Relaxed crystal structures

LuNbCS (R3m), relaxed in PBE:
{"group": "R3m", "cell": {"a": 3.347, "c": 18.552}, "sites": [["Lu", "3a", 0, 0, 0], ["C", "3a", 0, 0, 0.4037], ["Nb", "3a", 0, 0, 0.8039], ["S", "3a", 0, 0, 0.5603]]}

LuZrNS (R3m), relaxed in PBE:
{"group": "R3m", "cell": {"a": 3.418, "c": 18.526}, "sites": [["Lu", "3a", 0, 0, 0], ["N", "3a", 0, 0, 0.3963], ["Zr", "3a", 0, 0, 0.803], ["S", "3a", 0, 0, 0.5639]]}

LuNbNS (P63mc), relaxed in PBE:
{"group": "P6_3mc", "cell": {"a": 3.356, "c": 12.043}, "sites": [["N", "2a", 0, 0, 0], ["Lu", "2b", "1/3", "2/3", 0.0996], ["S", "2b", "1/3", "2/3", 0.7599], ["Nb", "2b", "1/3", "2/3", 0.3997]]}

LuZrNS (R3m), relaxed in PBE:
{"group": "R3m", "cell": {"a": 3.417, "c": 37.122}, "sites": [["Lu", "3a", 0, 0, 0], ["N", "3a", 0, 0, 0.6973], ["Lu", "3a", 0, 0, 0.4056], ["N", "3a", 0, 0, 0.1053], ["Zr", "3a", 0, 0, 0.8077], ["S", "3a", 0, 0, 0.1892], ["Zr", "3a", 0, 0, 0.9024], ["S", "3a", 0, 0, 0.282]]}

LuMoCS (Pmmn), relaxed in PBE:
{"group": "Pmmn", "origin": 2, "cell": {"a": 11.826, "b": 3.352, "c": 6.006}, "sites": [["Mo", "4f", 0.0821, 0.25, 0.0735], ["Lu", "4f", 0.8922, 0.25, 0.4194], ["C", "4f", 0.9974, 0.25, 0.7598], ["S", "2a", 0.25, 0.25, 0.3721], ["S", "2b", 0.25, 0.75, 0.9253]]}

LuMoCS (P63mc), relaxed in PBE:
{"group": "P6_3mc", "cell": {"a": 3.353, "c": 11.939}, "sites": [["C", "2a", 0, 0, 0], ["Lu", "2b", "1/3", "2/3", 0.1128], ["S", "2b", "1/3", "2/3", 0.7721], ["Mo", "2b", "1/3", "2/3", 0.4138]]}

LuS2 (P21/c), relaxed in PBE:
{"group": "P2_1/c", "cell": {"a": 7.789, "b": 3.827, "c": 7.751, "beta": 90.09}, "sites": [["Lu", "4e", 0.2748, 0.2878, 0.1294], ["S", "4e", 0.6295, 0.2618, 0.1255], ["S", "4e", -0.0038, 0.3328, 0.3862]]}

LuTaCS (R3m), relaxed in PBE:
{"group": "R3m", "cell": {"a": 3.332, "c": 18.595}, "sites": [["Lu", "3a", 0, 0, 0], ["C", "3a", 0, 0, 0.4041], ["Ta", "3a", 0, 0, 0.8031], ["S", "3a", 0, 0, 0.5598]]}
